Relaxed structures from a DFT study of Ag on Zn's site at the coherent twin boundary on (111) in ZnSe (F-43m)

They can include metastable forms and reference structures, such as a clean host or a free molecule. Learned potentials proposed many of the starting structures, and made any amorphous part.

A guest at one site (AgSe120Zn119, charge -1), relaxed in r2SCAN:
240
Lattice="12.0207 -6.9402 0 0 13.8803 0 0 0 32.7394" pbc="T T T"
Zn 6.004 -3.468 -0.002
Zn 0.001 0.001 0.004
Zn 4.006 0.001 0.004
Zn 8.009 0.004 -0.002
Zn 2.004 3.469 0.004
Zn 10.024 3.472 -0.002
Zn -0.001 6.933 -0.002
Zn 4.008 6.933 -0.002
Zn 8.019 6.944 -0.002
Se 6 -3.465 2.441
Se 9.994 -3.456 2.409
Se 0.009 0.005 2.44
Se 3.999 0.005 2.441
Se 8.004 0.007 2.441
Se 2.004 3.46 2.44
Se 6.034 3.484 2.409
Se 10.029 3.475 2.441
Se -0.001 6.928 2.441
Se 4.008 6.928 2.441
Se 8.024 6.947 2.441
Se 2.004 10.383 2.409
Zn 8.008 -4.616 3.263
Zn 11.993 -4.611 3.266
Zn 10.006 -1.157 3.263
Zn 5.995 -1.148 3.275
Zn 4.035 2.329 3.266
Zn 8.02 2.324 3.263
Zn 2.004 5.765 3.275
Zn 6.023 5.784 3.263
Zn 10.033 5.793 3.275
Zn 0.006 9.243 3.263
Zn 4.001 9.243 3.263
Zn 2.004 12.692 3.266
Se 11.915 -4.565 5.664
Se 5.996 -1.148 5.721
Se 9.991 -1.137 5.709
Se 8.044 2.327 5.709
Se 12.017 2.281 5.709
Se 4.113 2.374 5.665
Se 2.004 5.766 5.721
Se 6.037 5.803 5.709
Se 10.033 5.792 5.721
Se 4.011 9.221 5.709
Se 7.984 9.267 5.709
Se 2.004 12.602 5.664
Zn 10.009 -5.753 6.515
Zn 7.997 -2.304 6.526
Zn 11.991 -2.321 6.515
Zn 6.019 1.187 6.515
Zn 10.017 1.157 6.535
Zn 4.038 4.619 6.515
Zn 8.031 4.637 6.526
Zn 2.004 8.077 6.526
Zn 6.011 8.097 6.535
Zn 0.022 11.544 6.515
Zn 3.986 11.544 6.515
Ag 2.003 1.157 6.558
Se 10.022 -5.776 8.992
Se 8.011 -2.311 8.995
Se 12.017 -2.321 8.992
Se 6.006 1.164 8.992
Se 10.018 1.157 9.001
Se 4.011 4.619 8.992
Se 8.018 4.629 8.995
Se 2.004 8.093 8.995
Se 6.011 8.097 9.001
Se 0.009 11.567 8.992
Se 3.999 11.567 8.992
Se 2.004 1.157 9.15
Zn 8.022 -4.629 9.802
Zn 6 -1.151 9.794
Zn 10.023 -1.162 9.802
Zn 2.004 -1.145 9.841
Zn 0.011 2.307 9.841
Zn 3.997 2.307 9.841
Zn 8.006 2.312 9.802
Zn 2.004 5.772 9.794
Zn 6.005 5.778 9.802
Zn 10.028 5.789 9.794
Zn 0.002 9.261 9.802
Zn 4.005 9.261 9.802
Se 8.011 -4.622 12.269
Se 12.003 -4.616 12.309
Se 6.006 -1.154 12.263
Se 10.012 -1.156 12.269
Se 4.025 2.324 12.309
Se 8.017 2.318 12.269
Se 2.004 5.778 12.263
Se 6.016 5.784 12.269
Se 10.023 5.786 12.263
Se 0.003 9.248 12.269
Se 4.005 9.248 12.269
Se 2.004 12.703 12.309
Zn 6.005 -3.467 13.073
Zn 10.005 -3.463 13.099
Zn 0.004 0.002 13.085
Zn 4.003 0.002 13.085
Zn 8.008 0.003 13.073
Zn 2.004 3.466 13.085
Zn 6.023 3.477 13.098
Zn 10.023 3.473 13.073
Zn 0 6.934 13.073
Zn 4.007 6.934 13.073
Zn 8.02 6.943 13.073
Zn 2.004 10.396 13.098
Se 6.008 -3.469 15.539
Se 8.012 0.002 15.539
Se 10.02 3.471 15.539
Se 0 6.937 15.539
Se 4.008 6.937 15.539
Se 8.016 6.942 15.539
Se 10.009 -3.465 15.558
Se 4.009 -0.001 15.551
Se 2.004 3.472 15.551
Se 6.019 3.475 15.558
Se 12.019 6.939 15.551
Se 2.004 10.401 15.558
Zn 10.017 1.157 16.348
Zn 6.011 8.097 16.348
Zn 10.017 -5.782 16.357
Zn 4.007 -2.314 16.357
Zn 8.006 -2.309 16.358
Zn 2.004 1.157 16.357
Zn 6.011 1.158 16.357
Zn -0.001 4.627 16.357
Zn 4.008 4.627 16.357
Zn 8.022 4.632 16.358
Zn 2.004 8.087 16.358
Zn 0.001 11.566 16.357
Se 10.016 -5.783 18.817
Se 4.007 -2.315 18.817
Se 8.01 -2.311 18.817
Se 2.004 1.157 18.817
Se 6.012 1.157 18.817
Se 10.017 1.157 18.81
Se -0.001 4.627 18.817
Se 4.008 4.627 18.817
Se 8.018 4.629 18.817
Se 2.004 8.093 18.817
Se 6.011 8.097 18.81
Se 0 11.566 18.817
Zn 8.012 -4.626 19.628
Zn 2.004 -1.157 19.629
Zn 6.008 -1.156 19.632
Zn 10.016 -1.156 19.627
Zn 0 2.314 19.629
Zn 4.008 2.314 19.629
Zn 8.016 2.314 19.627
Zn 2.004 5.781 19.632
Zn 6.012 5.784 19.627
Zn 10.02 5.785 19.632
Zn 0 9.252 19.627
Zn 4.007 9.252 19.627
Se 8.013 -4.627 22.083
Se 2.004 -1.158 22.084
Se 6.01 -1.156 22.086
Se 10.017 -1.156 22.083
Se -0.001 2.314 22.084
Se 4.008 2.314 22.084
Se 8.015 2.314 22.083
Se 2.004 5.783 22.086
Se 6.011 5.784 22.083
Se 10.018 5.784 22.086
Se 0 9.253 22.083
Se 4.007 9.253 22.083
Zn 6.01 -3.471 22.907
Zn 10.017 -3.47 22.907
Zn 0.001 0 22.907
Zn 4.006 0 22.907
Zn 8.014 0.001 22.907
Zn 2.004 3.469 22.907
Zn 6.011 3.47 22.907
Zn 10.018 3.469 22.907
Zn -0.001 6.94 22.907
Zn 4.008 6.94 22.907
Zn 8.014 6.941 22.907
Zn 2.004 10.409 22.907
Se 6.01 -3.471 25.364
Se 10.017 -3.47 25.365
Se 0.001 0.001 25.363
Se 4.006 0.001 25.363
Se 8.014 0 25.364
Se 2.004 3.469 25.363
Se 6.011 3.47 25.365
Se 10.018 3.469 25.364
Se 0 6.94 25.364
Se 4.008 6.94 25.364
Se 8.014 6.941 25.364
Se 2.004 10.409 25.365
Zn 8.014 -4.627 26.189
Zn 2.004 -1.157 26.188
Zn 6.009 -1.156 26.184
Zn 10.017 -1.156 26.189
Zn 0 2.313 26.188
Zn 4.007 2.313 26.188
Zn 8.015 2.313 26.189
Zn 2.004 5.782 26.184
Zn 6.011 5.784 26.189
Zn 10.019 5.784 26.184
Zn 0 9.253 26.189
Zn 4.007 9.253 26.189
Se 8.013 -4.627 28.636
Se 2.004 -1.156 28.634
Se 6.008 -1.155 28.629
Se 10.017 -1.156 28.636
Se 0.001 2.313 28.634
Se 4.007 2.313 28.634
Se 8.015 2.314 28.636
Se 2.004 5.78 28.629
Se 6.011 5.784 28.636
Se 10.021 5.785 28.629
Se 0 9.252 28.636
Se 4.007 9.252 28.636
Zn 10.018 -5.784 29.46
Zn 4.007 -2.313 29.46
Zn 8.009 -2.311 29.455
Zn 2.004 1.157 29.464
Zn 6.01 1.156 29.46
Zn 10.018 1.157 29.466
Zn 0.001 4.626 29.46
Zn 4.007 4.626 29.46
Zn 8.019 4.629 29.455
Zn 2.004 8.091 29.455
Zn 6.011 8.097 29.466
Zn 0 11.567 29.46
Se 10.02 -5.782 31.902
Se 4.004 -2.312 31.902
Se 8.002 -2.306 31.897
Se 2.004 1.157 31.906
Se 6.008 1.158 31.902
Se 10.018 1.157 31.911
Se 0 4.624 31.902
Se 4.007 4.624 31.902
Se 8.027 4.634 31.897
Se 2.004 8.082 31.897
Se 6.011 8.097 31.911
Se 0.003 11.568 31.902
Zn 10.005 -3.463 32.716
Zn 6.023 3.477 32.716
Zn 2.004 10.395 32.716

A guest at one site (AgSe120Zn119, charge -1), relaxed in r2SCAN:
240
Lattice="12.0207 -6.9402 0 0 13.8803 0 0 0 32.7394" pbc="T T T"
Zn 4.007 0.002 -0.003
Zn 2.005 3.469 -0.003
Zn 6.008 3.469 -0.003
Se 10.013 -3.466 2.432
Se 0.002 0.001 2.436
Se 4.007 0.005 2.44
Se 8.012 0.001 2.436
Se 12.015 0.002 2.432
Se 2.008 3.468 2.44
Se 6.006 3.468 2.44
Se 10.022 3.474 2.432
Se 4.007 6.937 2.436
Se 8.02 6.942 2.432
Se 2.005 10.404 2.432
Se 6.009 10.404 2.432
Zn 8.014 -4.627 3.263
Zn 12.017 -4.621 3.258
Zn 6.007 -1.163 3.258
Zn 10.014 -1.155 3.268
Zn 4.007 2.313 3.303
Zn 8.018 2.32 3.258
Zn 1.996 5.784 3.258
Zn 6.018 5.784 3.258
Zn 10.021 5.785 3.268
Zn 4.007 9.249 3.268
Zn 0 9.253 3.263
Zn 2.007 12.717 3.258
Se 8.014 -4.627 5.705
Se 12.01 -4.62 5.694
Se 6.01 -1.17 5.694
Se 10.015 -1.155 5.711
Se 4.007 2.313 5.736
Se 8.025 2.32 5.694
Se 1.992 5.789 5.694
Se 6.022 5.789 5.694
Se 10.02 5.785 5.711
Se 0 9.253 5.705
Se 4.007 9.25 5.711
Se 2.004 12.71 5.694
Zn 10.018 -5.78 6.541
Zn 4.007 -2.314 6.545
Zn 8.011 -2.314 6.541
Zn 1.981 1.143 6.543
Zn 6.033 1.143 6.543
Zn 10.017 1.16 6.541
Zn 0 4.627 6.545
Zn 8.014 4.627 6.545
Zn 4.007 4.653 6.543
Zn 2.001 8.094 6.541
Zn 6.013 8.094 6.541
Zn 0.004 11.566 6.541
Se 1.896 1.094 8.947
Se 6.119 1.094 8.947
Se 4.007 4.752 8.947
Se 4.007 -2.3 8.996
Se 8.037 -2.334 8.993
Se 10.047 1.147 8.993
Se 0.012 4.62 8.996
Se 8.002 4.62 8.996
Se 11.999 4.606 8.993
Se 1.997 8.126 8.993
Se 6.017 8.127 8.993
Se 9.989 8.087 8.993
Zn 12.013 -4.652 9.794
Zn 8.014 -4.627 9.817
Zn 6.036 -1.151 9.794
Zn 10.031 -1.165 9.802
Ag 4.008 2.314 9.845
Zn 8.022 2.288 9.794
Zn 2.022 5.803 9.795
Zn 5.993 5.803 9.794
Zn 10.004 5.775 9.802
Zn 0 9.253 9.817
Zn 4.007 9.269 9.802
Zn 1.978 12.729 9.795
Se 8.014 -4.627 12.276
Se 2.011 -1.156 12.264
Se 6.004 -1.156 12.264
Se 10.015 -1.156 12.265
Se 0.004 2.319 12.264
Se 8.01 2.319 12.264
Se 2.001 5.777 12.264
Se 6.013 5.777 12.264
Se 10.02 5.784 12.265
Se 0 9.253 12.276
Se 4.007 9.251 12.265
Se 4.007 2.313 12.428
Zn 6.008 -3.463 13.073
Zn 10.026 -3.472 13.073
Zn 0.01 0.005 13.065
Zn 4.007 0.011 13.111
Zn 8.005 0.005 13.066
Zn 2.013 3.464 13.111
Zn 6.001 3.464 13.111
Zn 10.009 3.468 13.073
Zn 0.006 6.934 13.073
Zn 4.007 6.929 13.065
Zn 8.008 6.934 13.073
Zn 2.006 10.418 13.073
Se 10.014 -3.466 15.541
Se 0.004 0.002 15.536
Se 8.01 0.002 15.536
Se 12.015 0 15.541
Se 10.02 3.474 15.541
Se 4.007 6.935 15.536
Se 8.019 6.94 15.541
Se 2.006 10.405 15.541
Se 6.008 10.405 15.541
Se 4.007 -0.022 15.581
Se 1.985 3.481 15.581
Se 6.029 3.481 15.581
Zn 10.022 -5.781 16.345
Zn 8.009 -2.311 16.345
Zn 10.012 1.16 16.345
Zn 2.003 8.091 16.345
Zn 6.011 8.091 16.345
Zn 0.005 11.569 16.345
Zn 12.008 -2.306 16.371
Zn 2.007 1.158 16.356
Zn 6.007 1.158 16.356
Zn 4.007 4.623 16.356
Zn 8.027 4.634 16.371
Zn 4.007 11.552 16.371
Se 10.019 -5.782 18.811
Se 8.011 -2.313 18.811
Se 12.012 -2.309 18.83
Se 2.002 1.156 18.822
Se 6.012 1.156 18.822
Se 10.015 1.158 18.811
Se 4.007 4.628 18.822
Se 8.022 4.631 18.83
Se 2.003 8.094 18.811
Se 6.011 8.094 18.811
Se 0.003 11.568 18.811
Se 4.007 11.557 18.831
Zn 8.014 -4.627 19.621
Zn 2.004 -1.158 19.629
Zn 6.01 -1.158 19.629
Zn 10.009 -1.152 19.63
Zn -0.001 2.314 19.629
Zn 4.007 2.313 19.627
Zn 8.014 2.314 19.629
Zn 2.002 5.783 19.629
Zn 6.011 5.783 19.629
Zn 10.026 5.788 19.63
Zn 4.007 9.244 19.63
Zn 0 9.253 19.621
Se 8.014 -4.627 22.082
Se 2.003 -1.158 22.088
Se 6.01 -1.158 22.088
Se 10.014 -1.155 22.089
Se -0.001 2.314 22.088
Se 4.007 2.313 22.088
Se 8.015 2.314 22.088
Se 2.003 5.784 22.088
Se 6.011 5.784 22.088
Se 10.021 5.785 22.089
Se 4.007 9.249 22.089
Se 0 9.253 22.082
Zn 10.016 -3.47 22.905
Zn 0.002 0.001 22.909
Zn 4.007 0 22.906
Zn 8.011 0.001 22.909
Zn 12.019 0.001 22.905
Zn 2.003 3.47 22.906
Zn 6.01 3.47 22.906
Zn 10.019 3.47 22.905
Zn 4.007 6.938 22.909
Zn 8.015 6.941 22.905
Zn 2.003 10.409 22.905
Zn 6.01 10.409 22.905
Se 6.01 -3.471 25.366
Se 10.017 -3.47 25.366
Se 0 0 25.369
Se 4.007 0 25.367
Se 8.013 0 25.369
Se 2.003 3.47 25.367
Se 6.01 3.47 25.367
Se 10.017 3.47 25.366
Se -0.001 6.94 25.366
Se 4.007 6.939 25.369
Se 8.014 6.94 25.366
Se 2.003 10.41 25.366
Zn 8.014 -4.627 26.186
Zn 2.004 -1.157 26.187
Zn 6.009 -1.157 26.187
Zn 10.017 -1.157 26.187
Zn 0 2.314 26.187
Zn 4.007 2.313 26.187
Zn 8.014 2.314 26.187
Zn 2.003 5.783 26.187
Zn 6.011 5.783 26.187
Zn 10.017 5.783 26.187
Zn 0 9.253 26.186
Zn 4.007 9.254 26.187
Se 8.014 -4.627 28.636
Se 2.004 -1.157 28.637
Se 6.01 -1.157 28.637
Se 10.018 -1.157 28.637
Se 0 2.314 28.637
Se 4.007 2.313 28.637
Se 8.013 2.314 28.637
Se 2.003 5.783 28.637
Se 6.01 5.783 28.637
Se 10.016 5.783 28.637
Se 0 9.253 28.636
Se 4.007 9.254 28.637
Zn 10.018 -5.783 29.457
Zn 4.007 -2.313 29.46
Zn 8.013 -2.313 29.457
Zn 2.003 1.157 29.46
Zn 6.01 1.157 29.46
Zn 10.017 1.157 29.457
Zn 0 4.626 29.46
Zn 4.007 4.627 29.46
Zn 8.013 4.626 29.46
Zn 2.004 8.096 29.457
Zn 6.01 8.096 29.457
Zn 0 11.567 29.457
Se 10.019 -5.782 31.904
Se 4.007 -2.312 31.907
Se 8.012 -2.313 31.904
Se 2.004 1.157 31.907
Se 6.01 1.157 31.907
Se 10.016 1.158 31.904
Se 0.001 4.626 31.907
Se 4.007 4.626 31.907
Se 8.012 4.626 31.907
Se 2.003 8.095 31.904
Se 6.011 8.095 31.904
Se 0.002 11.568 31.904
Zn 10.015 -3.468 32.728
Zn 0 0 32.733
Zn 8.013 0 32.733
Zn 12.018 0 32.728
Zn 10.019 3.472 32.728
Zn 4.007 6.94 32.733
Zn 8.017 6.941 32.728
Zn 2.004 10.408 32.728
Zn 6.009 10.408 32.728

A guest at one site (AgSe120Zn119, charge -1), relaxed in r2SCAN:
240
Lattice="12.0207 -6.9402 0 0 13.8803 0 0 0 32.7394" pbc="T T T"
Zn 0.015 0.009 0.001
Zn 7.999 0.009 0.001
Zn 4.007 6.923 0.001
Se 9.988 -3.457 2.439
Se 4.007 -0.125 2.393
Se 0.014 0.008 2.448
Se 8.001 0.008 2.448
Se 11.995 0.019 2.439
Se 1.895 3.533 2.393
Se 6.119 3.533 2.393
Se 10.047 3.483 2.439
Se 4.007 6.925 2.448
Se 8.04 6.959 2.439
Se 2 10.379 2.439
Se 6.014 10.379 2.439
Zn 12.011 -4.6 3.239
Zn 5.992 -1.178 3.239
Zn 8.024 2.341 3.239
Zn 1.976 5.778 3.239
Zn 6.039 5.778 3.239
Zn 2.022 12.702 3.239
Zn 8.014 -4.627 3.256
Zn 10.001 -1.147 3.251
Ag 4.007 2.313 3.265
Zn 10.034 5.793 3.251
Zn 4.007 9.235 3.251
Zn 0 9.253 3.256
Se 8.014 -4.627 5.716
Se 2.003 -1.151 5.71
Se 6.012 -1.151 5.71
Se 10.018 -1.157 5.714
Se 0.005 2.31 5.709
Se 8.009 2.31 5.709
Se 2.01 5.781 5.71
Se 6.005 5.781 5.709
Se 10.017 5.783 5.714
Se 0 9.254 5.716
Se 4.007 9.255 5.714
Se 4.007 2.313 5.856
Zn 10.026 -5.779 6.523
Zn 4.007 -2.304 6.52
Zn 8.006 -2.309 6.523
Zn 10.01 1.161 6.523
Zn 0.009 4.622 6.52
Zn 8.006 4.622 6.52
Zn 2.004 8.088 6.523
Zn 6.011 8.088 6.523
Zn 0.008 11.572 6.523
Zn 2.016 1.164 6.558
Zn 5.998 1.164 6.558
Zn 4.007 4.613 6.558
Se 10.016 -5.784 8.996
Se 4.007 -2.312 8.997
Se 8.015 -2.315 8.996
Se 1.989 1.148 9.033
Se 6.026 1.148 9.033
Se 10.019 1.157 8.996
Se 0.002 4.626 8.997
Se 4.007 4.644 9.033
Se 8.013 4.626 8.997
Se 2.003 8.098 8.996
Se 6.011 8.098 8.996
Se 0 11.566 8.996
Zn 8.014 -4.627 9.805
Zn 12.014 -4.625 9.82
Zn 6.013 -1.163 9.82
Zn 10.019 -1.158 9.804
Zn 4.007 2.313 9.798
Zn 8.021 2.315 9.82
Zn 1.999 5.789 9.82
Zn 6.015 5.789 9.82
Zn 10.016 5.782 9.804
Zn 0 9.254 9.805
Zn 4.007 9.256 9.804
Zn 2.002 12.717 9.82
Se 8.014 -4.627 12.269
Se 12.017 -4.623 12.281
Se 6.01 -1.162 12.281
Se 10.016 -1.156 12.269
Se 4.007 2.313 12.272
Se 8.018 2.317 12.281
Se 1.999 5.786 12.281
Se 6.016 5.786 12.281
Se 10.019 5.785 12.269
Se 0 9.254 12.269
Se 4.007 9.251 12.268
Se 2.004 12.718 12.281
Zn 10.013 -3.467 13.085
Zn 0.001 0 13.082
Zn 4.007 0.003 13.083
Zn 8.013 0 13.082
Zn 12.016 0.002 13.085
Zn 2.006 3.469 13.083
Zn 6.008 3.469 13.083
Zn 10.021 3.473 13.085
Zn 4.007 6.939 13.082
Zn 8.019 6.942 13.085
Zn 2.004 10.405 13.085
Zn 6.01 10.405 13.085
Se 10.016 -3.469 15.544
Se 0 0 15.543
Se 4.007 0 15.544
Se 8.014 0 15.543
Se 12.019 0.001 15.544
Se 2.003 3.47 15.544
Se 6.011 3.47 15.544
Se 10.019 3.471 15.544
Se 4.007 6.94 15.543
Se 8.016 6.941 15.544
Se 2.004 10.408 15.544
Se 6.01 10.408 15.544
Zn 10.019 -5.783 16.358
Zn 4.007 -2.314 16.356
Zn 8.012 -2.313 16.358
Zn 2.004 1.157 16.357
Zn 6.01 1.157 16.357
Zn 10.016 1.158 16.358
Zn 0 4.627 16.356
Zn 4.007 4.626 16.357
Zn 8.015 4.627 16.356
Zn 2.003 8.095 16.358
Zn 6.011 8.095 16.358
Zn 0.002 11.568 16.358
Se 10.018 -5.783 18.813
Se 4.007 -2.314 18.811
Se 8.014 -2.313 18.813
Se 2.003 1.157 18.813
Se 6.011 1.157 18.813
Se 10.017 1.157 18.813
Se 0 4.627 18.811
Se 4.007 4.627 18.813
Se 8.014 4.627 18.811
Se 2.004 8.096 18.813
Se 6.011 8.096 18.813
Se 0.001 11.567 18.813
Zn 8.014 -4.627 19.63
Zn 2.004 -1.157 19.63
Zn 6.01 -1.157 19.63
Zn 10.017 -1.157 19.63
Zn 0 2.314 19.63
Zn 4.007 2.313 19.63
Zn 8.014 2.314 19.63
Zn 2.003 5.783 19.63
Zn 6.011 5.783 19.63
Zn 10.017 5.783 19.63
Zn 0 9.253 19.63
Zn 4.007 9.254 19.63
Se 8.014 -4.627 22.081
Se 2.004 -1.158 22.081
Se 6.009 -1.158 22.081
Se 10.017 -1.157 22.081
Se 0 2.315 22.081
Se 4.007 2.313 22.081
Se 8.014 2.315 22.081
Se 2.002 5.783 22.081
Se 6.012 5.783 22.081
Se 10.017 5.783 22.081
Se 0 9.253 22.081
Se 4.007 9.254 22.081
Zn 6.011 -3.471 22.91
Zn 10.017 -3.47 22.91
Zn 0.001 0.001 22.905
Zn 4.007 0 22.909
Zn 8.013 0.001 22.905
Zn 2.004 3.47 22.909
Zn 6.01 3.47 22.909
Zn 10.018 3.47 22.91
Zn 0 6.941 22.91
Zn 4.007 6.939 22.905
Zn 8.014 6.941 22.91
Zn 2.003 10.41 22.91
Se 6.011 -3.471 25.363
Se 10.016 -3.47 25.363
Se 0.003 0.002 25.356
Se 4.007 0.001 25.361
Se 8.011 0.002 25.356
Se 2.004 3.47 25.361
Se 6.01 3.47 25.361
Se 10.018 3.47 25.363
Se -0.001 6.941 25.363
Se 4.007 6.936 25.356
Se 8.015 6.941 25.363
Se 2.003 10.409 25.363
Zn 8.014 -4.627 26.194
Zn 2.004 -1.156 26.189
Zn 6.01 -1.156 26.189
Zn 10.012 -1.154 26.184
Zn 0.001 2.313 26.189
Zn 4.007 2.313 26.193
Zn 8.013 2.313 26.189
Zn 2.004 5.783 26.189
Zn 6.01 5.783 26.189
Zn 10.022 5.786 26.184
Zn 4.007 9.248 26.184
Zn 0 9.254 26.194
Se 8.014 -4.627 28.639
Se 2.006 -1.155 28.631
Se 6.008 -1.155 28.631
Se 10.005 -1.149 28.625
Se 0.003 2.315 28.631
Se 4.007 2.313 28.635
Se 8.011 2.315 28.631
Se 2.003 5.781 28.631
Se 6.011 5.781 28.631
Se 10.03 5.791 28.625
Se 4.007 9.239 28.625
Se 0 9.254 28.639
Zn 12.008 -2.306 29.443
Zn 8.027 4.634 29.443
Zn 4.007 11.552 29.443
Zn 10.023 -5.779 29.465
Zn 8.008 -2.311 29.465
Zn 2.005 1.157 29.472
Zn 6.009 1.157 29.472
Zn 10.012 1.161 29.465
Zn 4.007 4.625 29.472
Zn 2.002 8.09 29.465
Zn 6.012 8.09 29.465
Zn 0.007 11.569 29.465
Se 10.027 -5.776 31.909
Se 8.003 -2.309 31.909
Se 11.997 -2.299 31.876
Se 2.012 1.162 31.908
Se 6.002 1.162 31.908
Se 10.008 1.164 31.909
Se 4.007 4.617 31.909
Se 8.038 4.641 31.876
Se 2.002 8.085 31.909
Se 6.012 8.085 31.909
Se 4.007 11.539 31.876
Se 0.011 11.572 31.909
Zn 10.012 -3.46 32.731
Zn 4.007 -0.033 32.734
Zn 12.009 0 32.731
Zn 1.975 3.487 32.734
Zn 6.039 3.487 32.734
Zn 10.023 3.481 32.731
Zn 8.026 6.94 32.731
Zn 2.01 10.4 32.731
Zn 6.005 10.4 32.731
